Relaxed structures: amorphous SiO2/HfO2 with an oxide layer of 75% Ga and 25% Sr

Each slab has the added oxide between SiO2 below and HfO2 above. Learned potentials melted, quenched and relaxed it. DFT then relaxed only its middle, for up to 12 steps.

A slab (Ga6Hf24O107Si24Sr2), relaxed in r2SCAN:
163
Lattice="10.5 0 0 0 10.5 0 0 0 29" pbc="T T F"
O 8.869 8.301 5.47
O 10.175 5.834 5.591
O 0.759 0.532 5.727
O 6.502 7.397 5.717
O 6.655 10.052 5.72
O 0.396 3.266 5.773
O 6.299 2.237 5.856
O 8.28 4 5.871
O 0.887 8.255 6.032
Si 7.415 8.677 6.114
Si 10.03 7.358 6.157
Si 9.808 4.388 6.265
O 5.803 4.938 6.269
Si 6.811 3.659 6.463
Si 0.844 1.93 6.578
Si 6.358 0.833 6.701
Si 0.954 9.727 6.713
Si 6.037 6.415 6.912
O 2.39 1.992 7.141
O 4.859 0.7 7.417
O 2.43 9.941 7.381
O 7.738 0.859 7.599
O 4.779 7.23 7.554
O 9.678 7.114 7.721
O 10.159 9.803 7.735
O 10.222 1.77 7.777
O 7.6 8.695 7.756
Si 3.263 0.778 7.851
O 9.866 4.404 7.88
O 6.827 3.411 8.059
O 7.197 6.24 8.071
Si 9.21 0.554 8.246
Si 8.287 7.394 8.489
O 2.878 5.903 8.621
O 4.265 3.652 8.878
Si 3.914 7.117 8.897
O 1.575 3.78 9.139
Si 5.796 3.172 9.263
Si 0.053 4.288 9.336
Si 2.982 4.484 9.391
O 3.253 0.929 9.467
O 2.956 8.299 9.492
O 8.956 0.491 9.82
O 6.058 1.717 9.887
O 10.404 5.68 10.148
O 8.592 7.551 10.057
O 4.846 6.724 10.182
O 6.278 4.248 10.37
O 9.983 3.271 10.457
Ga 7.468 0.915 10.736
Si 9.86 6.99 10.915
O 0.634 7.958 10.947
Si 2.153 8.459 10.909
O 3.127 4.899 10.974
Si 3.195 0.659 11.075
O 2.061 9.996 11.302
Si 4.015 6.154 11.456
O 4.496 0.032 11.747
O 2.657 2.014 11.822
O 8.068 2.666 11.843
Si 6.768 3.743 11.793
Si 9.669 3.056 12.014
O 3.05 7.488 11.992
O 7.352 0.022 12.245
O 7.286 5.121 12.406
O 9.331 6.749 12.444
O 5.646 2.888 12.517
O 0.181 2.041 12.727
O 4.786 5.89 12.804
Ga 5.765 10.251 12.986
O 9.635 4.288 13.126
Si 1.769 2.13 13.188
Si 8.572 5.558 13.234
O 5.87 8.504 13.639
O 2.146 0.888 14.121
O 1.982 3.514 14.06
Hf 4.186 7.327 14.053
Ga 5.74 2.503 14.234
O 5.546 0.742 14.63
O 8.04 5.591 14.773
O 8.676 8.484 14.836
O 4.863 4.005 14.858
Ga 6.962 8.232 15.103
O 3.673 8.969 15.118
O 0.696 9.33 15.184
O 2.994 6.24 15.257
O 6.922 2.788 15.704
Hf 3.049 4.053 15.688
O 0.054 6.827 15.731
O 5.641 6.909 15.664
Si 9.999 8.392 15.74
Hf 2.258 10.363 15.783
Sr 9.92 4.282 15.855
Hf 6.385 4.829 16.065
O 2.654 2.248 16.422
Ga 1.691 6.812 16.558
O 6.475 9.254 16.628
Hf 6.287 0.931 16.694
O 1.677 4.97 17.029
Hf 4.541 8.455 17.014
O 2.392 8.427 17.181
O 4.755 4.718 17.283
O 9.739 8.799 17.298
O 4.287 10.441 17.29
O 7.866 4.712 17.45
O 8.055 0.633 17.508
O 1.234 0.248 17.58
Ga 1.707 1.993 18.036
O 0.288 3.136 18.187
O 5.784 1.861 18.338
O 4.518 7.24 18.543
O 7.593 7.446 18.532
O 0.869 6.95 18.602
Hf 8.055 9.372 18.551
Hf 1.041 9.066 18.78
Hf 0.963 5.012 19.017
Hf 4.511 5.429 19.14
Sr 8.35 2.301 19.189
Hf 7.943 5.727 19.203
Hf 4.379 0.668 19.262
O 3.01 2.007 19.269
O 6.31 9.894 19.587
O 2.772 4.692 19.705
O 6.303 4.709 19.712
O 9.592 4.715 19.734
O 9.734 9.64 19.676
O 2.769 9.688 19.671
O 0.995 0.64 21.342
O 4.498 0.636 21.341
O 8.003 0.639 21.346
O 8.006 5.888 21.35
O 0.998 5.891 21.354
O 4.5 5.886 21.351
O 1.002 3.364 21.55
O 4.498 3.359 21.54
O 8.003 3.362 21.545
O 1.002 8.611 21.542
O 4.503 8.609 21.536
O 8.007 8.611 21.539
Hf 2.751 4.478 21.837
Hf 6.251 4.477 21.831
Hf 9.752 4.48 21.838
Hf 2.753 9.726 21.822
Hf 6.254 9.726 21.825
Hf 9.754 9.73 21.828
Hf 1 1.888 22.932
Hf 4.499 1.888 22.927
Hf 8.001 1.891 22.932
Hf 1.003 7.144 22.937
Hf 4.504 7.142 22.931
Hf 8.005 7.142 22.932
O 2.748 0.595 23.293
O 6.25 0.595 23.298
O 9.751 0.598 23.302
O 2.753 5.849 23.308
O 6.256 5.847 23.302
O 9.752 5.85 23.312
O 2.752 3.037 23.364
O 6.247 3.037 23.355
O 9.75 3.039 23.364
O 2.756 8.292 23.355
O 6.254 8.289 23.353
O 9.754 8.294 23.36

A slab (Ga6Hf24O107Si24Sr2), relaxed in r2SCAN:
163
Lattice="10.5 0 0 0 10.5 0 0 0 29" pbc="T T F"
O 4.819 0.511 5.409
O 2.461 5.691 5.572
O 5.513 8.206 5.561
O 10.147 10.12 5.649
O 2.208 0.648 5.737
O 5.112 5.533 5.749
O 7.657 6.452 5.714
O 1.726 8.403 5.676
O 7.354 10.024 5.677
O 3.628 3.132 5.763
O 10.402 6.494 5.943
Si 5.764 9.775 6.004
Si 3.611 1.467 6.085
Si 3.704 4.766 6.175
Si 6.106 6.777 6.153
Si 1.471 6.856 6.21
Si 1.202 9.896 6.155
Si 8.765 9.824 6.493
Si 8.962 6.721 6.685
O 8.879 8.307 7.089
O 5.441 9.821 7.611
O 8.666 0.412 7.683
O 3.866 1.414 7.686
O 8.414 3.063 7.831
O 3.632 4.993 7.796
O 1.766 6.825 7.819
O 6.324 6.992 7.758
O 1.096 9.805 7.76
O 8.94 5.704 7.964
Si 5.03 0.634 8.503
Si 7.987 1.631 8.48
O 6.371 1.542 8.553
Si 3.048 6.274 8.641
Si 8.961 4.293 8.761
O 4.09 7.516 8.839
O 0.04 3.918 9.121
Si 5.612 6.958 9.174
Si 1.049 10.404 9.329
O 1.372 1.571 9.492
O 5.587 5.401 9.682
O 4.595 0.641 10.04
O 2.744 5.602 10.024
O 10.062 10.285 9.961
O 8.249 1.56 10.06
O 8.046 4.407 10.103
Si 0.695 2.908 10.297
O 6.464 7.762 10.276
O 1.819 9.332 10.332
Si 6.525 4.577 10.715
Si 9.328 0.815 10.973
O 5.881 3.115 11.033
Si 4.905 1.749 11.244
O 10.27 2.092 11.387
O 1.193 4.119 11.363
Si 2.182 5.464 11.496
O 3.453 2.317 11.643
O 1.465 6.922 11.775
Si 6.842 7.351 11.826
Si 1.645 8.584 11.809
O 6.812 5.674 11.94
O 8.411 7.762 12.121
O 8.703 10.482 12.191
O 5.537 0.726 12.337
O 3.27 5.14 12.609
O 0.263 8.993 12.603
O 5.803 8.122 12.749
O 2.929 9.052 12.687
Ga 4.738 9.574 12.816
Si 9.137 9.058 12.878
Ga 3.52 3.411 13.095
Sr 9.547 4.981 13.353
O 5.054 2.829 13.948
O 8.653 8.947 14.386
Si 5.425 1.347 14.539
O 9.807 2.91 14.512
O 4.66 10.38 14.479
O 2.624 3.043 14.64
O 7.026 1.327 14.732
O 0.849 5.009 14.891
Sr 2.433 9.595 15.306
O 7.989 4.746 15.356
O 3.499 6.963 15.45
Ga 1.774 6.377 15.558
Hf 8.27 2.579 15.716
O 0.733 7.878 15.651
Hf 0.895 3.095 15.764
O 6.669 7.183 15.801
Ga 8.067 9.709 15.906
O 9.044 0.754 16.045
O 1.228 1.104 16.014
Ga 3.907 3.246 15.989
O 4.885 1.661 16.149
Si 7.709 6.032 16.294
O 4.939 4.657 16.453
Hf 4.88 6.805 16.803
O 9.065 6.518 17.061
O 9.928 2.72 17.294
O 2.481 3.182 17.27
O 6.818 9.915 17.29
O 9.285 9.247 17.364
Hf 10.456 0.563 17.479
O 1.531 6.095 17.469
O 7.224 2.585 17.586
Hf 0.209 7.708 17.635
O 6.913 5.641 17.693
O 1.336 9.472 17.697
O 3.928 8.263 17.904
Hf 5.757 1.051 17.977
Ga 5.672 4.314 18.269
O 3.936 0.502 18.599
O 4.447 5.752 18.643
O 4.78 2.797 18.759
O 9.258 0.796 19.127
Hf 2.84 2.367 19.093
Hf 2.583 5.883 19.148
Hf 2.79 9.433 19.071
Hf 8.053 9.416 19.129
Hf 8.57 2.779 19.173
Hf 8.297 6.087 19.228
O 9.485 4.493 19.301
O 9.484 7.741 19.353
O 1.592 0.801 19.53
O 1.697 7.68 19.603
O 6.93 7.778 19.61
O 6.739 0.567 19.658
O 1.882 4.121 19.672
O 6.947 4.199 19.688
O 2.839 2.465 21.268
O 8.091 2.465 21.286
O 2.834 5.964 21.267
O 8.086 5.969 21.285
O 2.84 9.478 21.269
O 8.095 9.475 21.286
O 0.309 2.465 21.472
O 5.565 2.467 21.478
O 0.306 5.964 21.468
O 5.561 5.969 21.471
O 0.312 9.467 21.473
O 5.566 9.47 21.477
Hf 1.426 0.717 21.754
Hf 6.681 0.718 21.771
Hf 1.422 4.215 21.751
Hf 6.676 4.218 21.768
Hf 1.421 7.716 21.75
Hf 6.676 7.718 21.768
Hf 4.086 2.467 22.858
Hf 9.343 2.463 22.868
Hf 4.085 5.967 22.856
Hf 9.34 5.963 22.867
Hf 4.088 9.47 22.857
Hf 9.345 9.465 22.869
O 2.795 0.722 23.229
O 8.049 0.717 23.247
O 2.792 4.218 23.225
O 8.045 4.216 23.242
O 2.792 7.719 23.219
O 8.046 7.718 23.242
O 5.235 0.717 23.291
O 10.492 0.714 23.289
O 5.231 4.22 23.286
O 10.488 4.214 23.286
O 5.231 7.718 23.287
O 10.488 7.712 23.284

A slab (Ga6Hf24O107Si24Sr2), relaxed in r2SCAN:
163
Lattice="10.5 0 0 0 10.5 0 0 0 29" pbc="T T F"
O 3.032 5.545 5.413
O 1.016 7.548 5.447
O 3.666 2.724 5.49
O 10.329 9.98 5.638
O 8.821 7.913 5.714
O 6.169 8.656 5.838
O 4.324 0.111 5.874
O 1.853 0.997 6.021
O 9.912 2.078 6.134
O 6.963 6.157 6.078
Si 2.386 6.914 6.095
O 3.54 8.05 6.075
Si 10.304 8.427 6.116
Si 3.625 4.202 6.179
Si 3.38 1.358 6.341
Si 7.364 7.682 6.381
Si 4.714 9.126 6.419
Si 0.332 0.782 6.457
O 5.187 4.408 6.547
O 7.902 3.769 6.566
O 10.488 4.592 6.858
Si 6.7 4.818 6.924
Si 9.413 3.357 7.002
O 2.556 3.998 7.403
O 1.871 6.428 7.579
O 10.494 8.426 7.747
Si 1.29 4.928 7.814
O 3.558 1.579 7.948
O 7.48 7.823 7.981
O 4.841 9.188 8.02
O 0.295 0.471 8.06
O 6.757 5.049 8.535
O 9.469 2.91 8.562
Si 10.331 9.633 8.836
O 4.723 3.605 9.162
Si 4.223 2.104 9.323
O 0.919 4.55 9.332
O 8.806 9.62 9.365
Si 7.704 8.413 9.475
Si 5.095 9.84 9.477
O 5.359 0.947 9.55
Si 10.266 3.52 9.833
Si 5.821 4.639 9.78
O 6.386 9.106 10.069
O 0.77 9.345 10.127
O 0.367 2.15 10.515
O 5.165 5.875 10.501
O 3.857 9.579 10.503
O 3.237 2.107 10.649
O 8.166 7.386 10.671
O 6.601 3.714 10.89
O 9.393 4.318 10.897
Si 0.687 9.202 11.726
Ga 8.135 3.429 11.831
Si 0.155 1.722 12.046
Si 3.582 9.559 12.083
Si 3.064 2.104 12.244
Si 8.54 7.631 12.242
O 10.049 8.216 12.262
O 2.152 8.818 12.327
O 0.352 0.143 12.396
O 9.232 2.121 12.621
Sr 5.513 5.216 12.63
O 3.468 0.574 12.754
O 1.512 2.293 12.825
O 7.435 8.668 12.917
O 4.743 8.753 12.861
O 3.826 3.289 13.039
O 8.493 6.343 13.223
O 7.296 3.737 13.403
Si 6.068 8.666 13.787
O 5.936 7.194 14.524
O 2.008 5.354 14.607
Ga 3.23 3.989 14.659
O 6.085 9.86 14.872
Sr 1.419 0.709 15.03
Ga 7.989 3.383 14.959
Ga 8.807 6.342 15.031
O 4.748 4.949 15.07
O 0.043 7.328 15.148
O 9.596 2.491 15.621
O 7.322 5.204 15.569
Si 5.844 5.957 15.614
Si 1.009 6.055 15.614
O 2.887 2.634 15.816
O 10.204 5.083 15.989
O 3.223 9.716 15.982
O 7.101 2.215 16.059
O 9.855 10.121 16.081
Ga 4.925 10.45 16.116
Ga 8.536 0.905 16.305
O 8.25 7.555 16.36
O 1.751 6.87 16.88
Hf 10.133 8.364 17.013
O 5.487 6.627 17.063
O 4.855 1.363 17.337
O 7.291 10.355 17.289
Hf 10.262 3.353 17.397
O 1.637 4.318 17.587
Hf 3.079 8.387 17.584
O 8.399 4.25 17.748
Hf 6.923 8.299 17.736
O 5.024 9.19 17.675
O 1.19 1.808 17.825
Hf 3.201 2.881 17.817
O 5.031 3.977 17.761
O 1.317 9.292 17.83
Hf 6.789 2.893 17.989
O 8.923 1.79 18.089
O 8.795 8.755 18.462
O 10.292 6.665 18.644
O 3.372 6.786 18.922
Hf 5.081 5.56 19.049
Hf 5.011 0.279 19.139
Hf 1.58 5.649 19.055
O 6.909 6.764 19.119
Hf 8.359 0.156 19.169
Hf 1.566 0.337 19.158
Hf 8.614 5.617 19.189
O 3.315 1.539 19.338
O 6.625 1.538 19.411
O 3.233 9.508 19.484
O 3.257 4.324 19.585
O 6.745 4.297 19.643
O 10.32 4.271 19.563
O 6.644 9.47 19.655
O 10.27 10.248 19.733
O 1.499 0.245 21.265
O 5.006 0.247 21.26
O 8.509 0.241 21.269
O 1.496 5.493 21.265
O 5.005 5.492 21.262
O 8.501 5.492 21.265
O 5.008 8.222 21.445
O 1.5 2.968 21.454
O 5.003 2.971 21.455
O 8.5 2.964 21.454
O 1.504 8.22 21.457
O 8.51 8.217 21.457
Hf 3.25 4.088 21.747
Hf 6.754 4.089 21.749
Hf 10.249 4.087 21.747
Hf 3.257 9.34 21.743
Hf 6.76 9.34 21.744
Hf 10.257 9.34 21.754
Hf 1.502 1.504 22.846
Hf 5.004 1.505 22.844
Hf 8.502 1.503 22.85
Hf 1.501 6.754 22.846
Hf 5.004 6.757 22.839
Hf 8.503 6.752 22.847
O 3.258 0.216 23.211
O 6.754 0.216 23.213
O 10.257 0.215 23.226
O 3.251 5.468 23.211
O 6.754 5.466 23.217
O 10.251 5.463 23.217
O 3.251 2.657 23.274
O 6.752 2.658 23.278
O 10.25 2.655 23.275
O 3.257 7.907 23.268
O 6.752 7.908 23.269
O 10.254 7.905 23.282

A slab (Ga6Hf24O107Si24Sr2), relaxed in r2SCAN:
163
Lattice="10.5 0 0 0 10.5 0 0 0 29" pbc="T T F"
O 9.397 2.346 5.426
O 8.346 4.826 5.433
O 0.727 4.237 5.46
Si 9.644 3.925 5.828
O 1.41 1.772 5.896
O 10.32 10.194 5.917
O 6.551 6.678 6.04
O 3.377 3.662 6.103
Si 10.37 1.303 6.212
Si 1.814 3.294 6.306
O 2.364 9.515 6.421
Si 7.235 5.285 6.55
O 4.699 8.564 6.645
O 6.019 4.172 6.694
Si 0.819 9.331 6.872
O 5.12 1.699 7.002
O 4.219 6.012 6.964
Si 5.361 7.169 7.032
Si 4.443 4.417 7.087
O 0.429 7.787 7.2
O 9.6 4.135 7.415
Si 3.451 9.07 7.549
O 9.992 1.498 7.793
O 1.483 3.366 7.904
O 7.773 5.666 8.059
Si 5.221 0.754 8.168
O 2.749 7.837 8.387
O 0.869 9.965 8.372
Si 0.24 4.218 8.533
Si 1.226 7.245 8.549
O 4.112 3.984 8.612
O 0.948 5.666 8.645
O 5.928 7.349 8.559
O 4.053 10.207 8.552
Si 10.428 0.563 9.047
O 6.512 0.472 9.053
Si 6.877 6.171 9.284
O 6.251 4.743 9.705
O 9.027 0.082 9.791
O 10.181 3.753 9.947
Si 4.805 4.163 10.013
O 0.72 7.786 10.004
Si 7.51 0.341 10.308
O 0.781 1.203 10.264
O 4.856 2.592 10.504
O 7.628 6.598 10.655
O 4.111 5.403 10.829
O 7.098 9.54 11.216
O 7.325 1.636 11.265
O 1.976 9.666 11.391
Si 1.273 8.203 11.473
Si 1.552 0.709 11.614
Si 10.259 3.899 11.551
O 2.864 1.61 11.826
Si 4.45 1.78 11.865
O 9.599 5.362 11.941
Si 3.989 6.584 11.942
O 2.451 7.113 11.917
O 4.947 7.93 11.871
Si 7.993 5.754 12.03
O 5.013 0.255 12.098
O 7.234 4.289 12.094
O 9.326 2.756 12.206
O 1.202 3.806 12.234
Si 5.811 9.305 12.25
Si 7.721 2.762 12.401
O 0.171 8.158 12.618
O 4.821 2.939 12.934
O 0.708 0.966 12.979
O 4.164 5.697 13.304
O 7.672 6.587 13.331
Sr 9.082 9.854 13.281
Sr 0.922 5.914 13.707
O 6.502 9.141 13.693
Ga 1.196 2.642 13.806
O 7.273 2.265 13.851
Si 4.369 4.18 13.892
O 2.902 3.663 14.423
O 10.483 3.78 14.645
Ga 7.063 7.654 14.72
O 5.438 4.261 15.088
O 8.792 8.339 15.185
O 1.483 1.839 15.644
Hf 6.626 2.749 15.726
O 5.856 6.944 15.845
O 4.863 1.768 15.928
O 1.187 6.886 15.871
O 8.589 1.882 16.091
Ga 3.133 2.684 16.071
Ga 10.239 2.801 16.152
Ga 10.287 8.064 16.154
O 6.748 10.135 17.136
O 2.891 4.247 17.172
O 6.995 4.514 17.3
O 10.474 9.605 17.268
O 10.183 4.35 17.446
Hf 5.353 6.066 17.535
O 3.409 6.856 17.614
O 3.306 9.776 17.623
O 6.703 1.965 17.713
Hf 1.625 5.821 17.651
O 10.056 6.987 17.681
Hf 5.052 0.48 17.838
Hf 8.384 0.577 17.778
O 10.416 1.689 17.779
O 3.187 1.766 17.784
Hf 1.582 0.388 18.015
Hf 8.553 5.674 18.149
O 7.001 7.04 18.157
O 4.983 4.32 18.949
Hf 3.391 8.282 19.123
O 8.454 9.399 19.115
Hf 10.336 3.116 19.228
Hf 3.239 3.242 19.168
Hf 6.687 3.23 19.219
Hf 10.238 8.361 19.225
O 5.224 9.473 19.236
O 1.51 4.328 19.313
O 1.552 6.998 19.427
Ga 6.783 8.459 19.368
O 1.48 9.525 19.439
O 8.518 4.216 19.499
O 8.511 1.674 19.551
O 5.045 1.764 19.602
O 4.951 6.977 19.608
O 1.544 1.747 19.66
O 8.853 6.848 19.773
O 3.31 2.871 21.273
O 6.81 2.873 21.274
O 10.304 2.875 21.276
O 3.309 8.123 21.286
O 6.811 8.125 21.287
O 10.302 8.126 21.288
O 3.311 0.344 21.471
O 6.812 0.345 21.474
O 10.311 0.347 21.474
O 3.312 5.598 21.477
O 6.813 5.598 21.479
O 10.312 5.6 21.481
Hf 1.561 1.46 21.757
Hf 5.063 1.459 21.757
Hf 8.561 1.463 21.759
Hf 1.562 6.712 21.771
Hf 5.064 6.711 21.77
Hf 8.561 6.716 21.774
Hf 3.312 4.122 22.86
Hf 6.813 4.122 22.862
Hf 10.312 4.124 22.863
Hf 3.312 9.378 22.866
Hf 6.812 9.377 22.869
Hf 10.31 9.379 22.869
O 1.561 2.83 23.228
O 5.061 2.829 23.229
O 8.56 2.83 23.234
O 1.559 8.083 23.241
O 5.061 8.082 23.242
O 8.559 8.083 23.249
O 1.563 0.025 23.288
O 5.06 0.025 23.289
O 8.562 0.027 23.291
O 1.565 5.27 23.294
O 5.062 5.269 23.293
O 8.563 5.271 23.295

A slab (Ga6Hf24O107Si24Sr2), relaxed in r2SCAN:
163
Lattice="10.5 0 0 0 10.5 0 0 0 29" pbc="T T F"
O 9.19 0.723 5.375
O 6.332 1.3 5.354
O 3.861 0.31 5.518
O 1.359 10.039 5.601
O 3.289 8.157 5.781
O 3.444 5.372 5.934
Si 7.74 1.018 6.129
Si 10.483 0.13 6.246
Si 4.929 1.329 6.208
Si 2.856 9.693 6.164
O 4.402 2.863 6.288
Si 3.821 6.833 6.561
O 5.456 6.79 6.578
O 7.414 4.981 6.847
O 1.947 3.514 6.933
Si 3.469 4.04 6.884
O 8.003 7.577 6.944
O 7.447 10.14 6.911
O 0.426 1.409 7.116
O 7.867 2.301 7.115
O 9.841 3.925 7.082
O 9.927 9.384 7.12
Si 6.879 6.454 7.272
Si 0.567 2.962 7.508
Si 8.284 3.799 7.543
Si 8.409 9.022 7.549
O 5.157 0.792 7.742
O 3.045 9.826 7.794
O 3.082 6.84 8.039
O 3.98 4.497 8.389
O 5.314 8.679 8.562
Si 4.472 10.071 8.567
O 6.716 6.516 8.892
O 0.556 2.949 9.126
O 8.104 3.951 9.135
O 8.279 9.181 9.141
Si 3.286 5.733 9.204
O 9.114 6.649 9.464
Si 5.594 7.429 9.638
O 1.949 5.137 9.91
Si 8.511 5.253 10.139
O 4.447 6.364 10.097
Si 9.142 8.144 10.148
O 4.195 10.435 10.109
O 0.202 8.579 10.262
Si 0.773 4.098 10.357
Sr 2.255 1.308 10.462
O 9.905 4.719 10.787
O 2.694 8.123 10.977
O 5.861 8.191 11.048
O 7.463 5.568 11.276
Ga 4.213 9.038 11.414
Si 1.26 8.623 11.511
O 8.547 8.174 11.634
O 1.24 3.269 11.681
O 1.364 10.195 11.919
Ga 7.199 7.098 12.315
O 3.188 1.648 12.642
O 0.798 7.805 12.852
O 5.229 3.863 12.995
O 3.908 9.71 13.042
O 5.805 6.443 13.24
Si 0.858 3.142 13.327
Ga 2.144 0.358 13.5
Ga 3.805 3.002 13.603
O 10.042 3.993 13.646
O 0.68 1.621 13.783
Si 6.041 4.988 13.835
Ga 9.858 8.186 13.849
O 6.239 9.177 13.917
O 7.606 4.573 14.052
O 8.152 7.435 14.095
O 2.096 3.802 14.182
O 8.913 9.794 14.215
Si 4.693 9.318 14.422
Si 7.62 8.908 14.697
Si 8.977 4.304 14.839
O 3.953 8 14.978
O 1.965 10.011 15.11
O 4.018 2.765 15.44
O 5.469 4.958 15.369
O 4.625 0.032 15.469
O 0.038 7.969 15.621
Hf 2.141 7.805 15.729
O 8.862 2.942 15.783
O 9.567 5.411 15.818
Sr 10.176 0.612 15.861
Si 5.159 3.643 16.211
O 2.143 5.852 16.168
O 7.451 8.992 16.282
Hf 2.295 3.921 16.415
O 6.421 2.819 16.696
Ga 9.732 6.838 16.91
Hf 3.333 0.192 16.967
O 1.896 1.788 16.966
Si 7.979 2.809 17.195
O 2.309 8.883 17.341
O 4.13 4.161 17.389
O 5.189 7.067 17.623
O 8.408 1.36 17.735
O 8.238 6.999 18.015
Hf 6.536 8.442 17.987
O 4.438 1.638 18.113
O 4.817 9.605 18.075
O 1.228 3.921 18.174
O 8.157 4.058 18.165
O 0.597 7.065 18.239
O 0.173 0.144 18.306
Hf 1.279 1.827 18.987
O 2.567 0.109 19.218
Hf 1.262 9.008 19.153
Hf 4.554 3.463 19.295
O 6.987 10.113 19.298
Hf 7.924 5.574 19.429
Hf 4.545 6.591 19.394
Hf 5.113 0.449 19.539
Hf 8.902 0.358 19.494
O 5.907 4.972 19.513
Hf 1.168 5.565 19.456
O 3.205 5.084 19.601
O 9.961 2.078 19.921
O 6.097 2.248 19.947
O 9.817 5.238 19.915
O 6.36 7.532 19.91
O 2.753 7.678 19.897
O 2.881 2.551 19.998
O 9.864 9.033 19.968
O 1.124 1.088 21.543
O 4.62 1.089 21.545
O 8.123 1.089 21.544
O 1.124 6.339 21.547
O 4.621 6.338 21.548
O 8.12 6.34 21.548
O 1.121 3.61 21.736
O 4.622 3.611 21.741
O 8.122 3.611 21.739
O 1.121 8.86 21.739
O 4.625 8.863 21.737
O 8.121 8.86 21.742
Hf 2.871 2.493 22.029
Hf 6.371 2.494 22.029
Hf 9.872 2.493 22.028
Hf 2.873 7.743 22.032
Hf 6.37 7.742 22.034
Hf 9.872 7.743 22.033
Hf 1.122 5.076 23.127
Hf 4.621 5.077 23.13
Hf 8.122 5.077 23.128
Hf 1.123 10.328 23.125
Hf 4.623 10.328 23.126
Hf 8.123 10.326 23.127
O 2.87 1.117 23.501
O 6.373 1.111 23.496
O 9.872 1.113 23.497
O 2.872 6.367 23.504
O 6.369 6.362 23.504
O 9.872 6.364 23.502
O 2.869 3.925 23.555
O 6.373 3.921 23.558
O 9.872 3.923 23.556
O 2.873 9.177 23.554
O 6.371 9.171 23.563
O 9.873 9.173 23.559

A slab (Ga6Hf24O107Si24Sr2), relaxed in r2SCAN:
163
Lattice="10.5 0 0 0 10.5 0 0 0 29" pbc="T T F"
O 3.067 4.83 5.471
O 4.667 7.1 5.539
O 5.625 4.54 5.591
O 2.52 8.545 5.666
O 5.421 1.825 5.852
O 1.335 2.779 5.88
O 0.708 10.421 5.923
Si 4.436 5.567 5.985
O 0.04 7.7 6.001
O 4.965 9.688 5.984
O 9.241 5.176 6.111
O 7.597 3.036 6.35
Si 4.02 8.399 6.275
O 3.071 0.876 6.372
Si 1.106 8.886 6.383
Si 1.522 1.25 6.486
Si 5.995 3.208 6.456
Si 2.011 4.146 6.513
Si 4.64 0.647 6.617
Si 10.241 6.297 6.779
O 1.077 5.396 6.967
Si 8.636 4.002 7.081
O 4.352 5.691 7.606
O 9.753 3.099 7.822
O 2.792 3.655 7.866
O 3.855 8.33 7.905
O 1.115 1.322 8.031
O 5.402 3.393 7.98
O 1.316 8.785 8.01
O 5.012 0.699 8.201
O 7.817 4.798 8.237
O 9.558 6.74 8.198
Si 4.153 4.334 8.465
Si 10.461 2.067 8.839
Si 2.661 8.774 8.927
Si 8.626 5.834 9.167
O 2.989 10.208 9.558
Si 4.327 0.604 9.66
O 9.578 1.084 9.776
O 0.713 3.025 9.961
O 7.593 6.682 10.042
O 4.108 4.481 10.077
O 9.537 4.987 10.17
O 2.516 7.731 10.155
O 3.803 1.952 10.374
O 5.452 10.317 10.487
Si 10.396 3.95 11.005
O 7.802 9.034 11.06
Si 3.952 3.336 11.243
O 7.555 1.074 11.335
Si 9.134 1.311 11.33
Si 6.739 10.198 11.43
Si 7.716 7.447 11.468
Si 2.426 8.14 11.72
O 9.427 2.862 11.817
O 1.388 9.405 11.829
O 0.673 4.803 12.106
O 5.218 3.024 12.184
O 6.276 7.27 12.233
O 2.749 3.603 12.301
O 8.995 6.942 12.272
O 3.879 8.549 12.311
O 9.94 0.485 12.494
O 1.838 7.021 12.693
O 6.106 9.807 12.87
Si 5.349 8.357 12.988
Ga 0.055 6.873 13.145
Si 0.57 9.956 13.118
Ga 6.406 3.262 13.487
Si 1.593 4.335 13.47
O 7.64 2.005 13.78
O 0.899 2.957 14.029
O 7.033 4.868 14.017
O 10.454 8.666 13.954
O 1.63 0.151 14.125
Sr 3.413 1.914 14.096
Hf 9.427 2.375 14.355
O 0.52 5.51 14.35
O 2.875 4.561 14.606
O 5.104 8.122 14.552
O 5.125 0.458 15.228
O 7.874 8.955 15.247
O 5.438 3.048 15.259
Sr 2.886 8.809 15.312
O 9.777 0.767 15.367
O 8.947 3.826 15.647
Ga 9.586 8.865 15.785
Hf 6.101 9.388 15.841
Hf 6.661 4.646 15.913
Ga 10.09 5.218 15.921
Si 3.426 5.358 15.935
O 4.988 5.709 15.929
Ga 0.956 0.646 16.057
O 2.451 6.652 16.198
O 9.553 6.952 16.282
O 2.701 1.245 16.415
O 0.814 9.326 16.618
Hf 5.425 1.708 16.843
O 6.77 0.279 17.332
O 4.545 9.205 17.259
O 3.185 4.615 17.394
O 6.615 3.184 17.526
O 7.651 5.506 17.535
O 0.377 4.894 17.589
O 9.026 9.122 17.726
O 0.522 1.107 17.908
Hf 1.81 6.458 18.146
Hf 8.836 7.012 18.223
Ga 2.399 1.41 18.255
O 4.224 2.12 18.438
O 0.324 7.633 18.801
O 7.151 7.891 18.837
Hf 0.195 9.751 18.754
O 3.302 7.394 18.952
Hf 7.411 9.808 19.042
Hf 7.441 4.174 19.112
O 8.96 2.884 19.195
Hf 3.729 3.95 19.233
Hf 3.994 9.173 19.151
Hf 0.19 3.723 19.274
O 2.301 10.286 19.338
O 1.962 2.738 19.438
O 5.527 4.812 19.652
O 2.027 5.191 19.715
O 9.102 5.452 19.675
O 5.573 10.342 19.733
O 9.139 0.033 19.763
O 0.342 4.032 21.348
O 3.84 4.031 21.349
O 7.339 4.032 21.347
O 0.341 9.283 21.346
O 3.84 9.281 21.347
O 7.341 9.282 21.345
O 0.343 1.31 21.541
O 3.842 1.309 21.541
O 7.341 1.308 21.54
O 0.342 6.559 21.541
O 3.841 6.557 21.544
O 7.342 6.558 21.54
Hf 2.091 0.196 21.831
Hf 5.591 0.195 21.83
Hf 9.092 0.196 21.829
Hf 2.091 5.445 21.833
Hf 5.591 5.444 21.832
Hf 9.092 5.445 21.832
Hf 0.342 2.781 22.93
Hf 3.842 2.78 22.932
Hf 7.342 2.78 22.931
Hf 0.342 8.032 22.931
Hf 3.843 8.031 22.931
Hf 7.342 8.031 22.928
O 2.089 4.075 23.307
O 5.591 4.076 23.307
O 9.091 4.074 23.304
O 2.089 9.326 23.305
O 5.592 9.326 23.304
O 9.09 9.325 23.302
O 2.092 1.633 23.355
O 5.592 1.635 23.355
O 9.091 1.633 23.354
O 2.091 6.884 23.357
O 5.593 6.886 23.354
O 9.092 6.884 23.356
